Relaxed crystal structures

Cs2NaBiF6 (Fm-3m), relaxed in r2SCAN:
{"group": "Fm-3m", "cell": {"a": 9.156}, "sites": [["Cs", "8c", 0.25, 0.25, 0.25], ["Na", "4a", 0, 0, 0], ["Bi", "4b", 0.5, 0.5, 0.5], ["F", "24e", 0.2525, 0, 0]]}

Cs2NaBF6 (Fm-3m), relaxed in r2SCAN:
{"group": "Fm-3m", "cell": {"a": 8.41}, "sites": [["Cs", "8c", 0.25, 0.25, 0.25], ["Na", "4a", 0, 0, 0], ["B", "4b", 0.5, 0.5, 0.5], ["F", "24e", 0.3037, 0, 0]]}

Cs2NaTiF6 (Fm-3m), relaxed in r2SCAN:
{"group": "Fm-3m", "cell": {"a": 8.762}, "sites": [["Cs", "8c", 0.25, 0.25, 0.25], ["Na", "4a", 0, 0, 0], ["Ti", "4b", 0.5, 0.5, 0.5], ["F", "24e", 0.2725, 0, 0]]}

Cs2NaScF6 (Fm-3m), no spin, relaxed in r2SCAN:
{"group": "Fm-3m", "cell": {"a": 8.821}, "sites": [["Cs", "8c", 0.25, 0.25, 0.25], ["Na", "4a", 0, 0, 0], ["Sc", "4b", 0.5, 0.5, 0.5], ["F", "24e", 0.2696, 0, 0]]}

Cs2NaCeF6 (Fm-3m), relaxed in r2SCAN:
{"group": "Fm-3m", "cell": {"a": 9.202}, "sites": [["Cs", "8c", 0.25, 0.25, 0.25], ["Na", "4a", 0, 0, 0], ["Ce", "4b", 0.5, 0.5, 0.5], ["F", "24e", 0.2509, 0, 0]]}

Cs2NaEuF6 (Fm-3m), relaxed in r2SCAN:
{"group": "Fm-3m", "cell": {"a": 9.102}, "sites": [["Cs", "8c", 0.25, 0.25, 0.25], ["Na", "4a", 0, 0, 0], ["Eu", "4b", 0.5, 0.5, 0.5], ["F", "24e", 0.2552, 0, 0]]}

Cs2NaNbF6 (Fm-3m), relaxed in r2SCAN:
{"group": "Fm-3m", "cell": {"a": 8.884}, "sites": [["Cs", "8c", 0.25, 0.25, 0.25], ["Na", "4a", 0, 0, 0], ["Nb", "4b", 0.5, 0.5, 0.5], ["F", "24e", 0.2637, 0, 0]]}
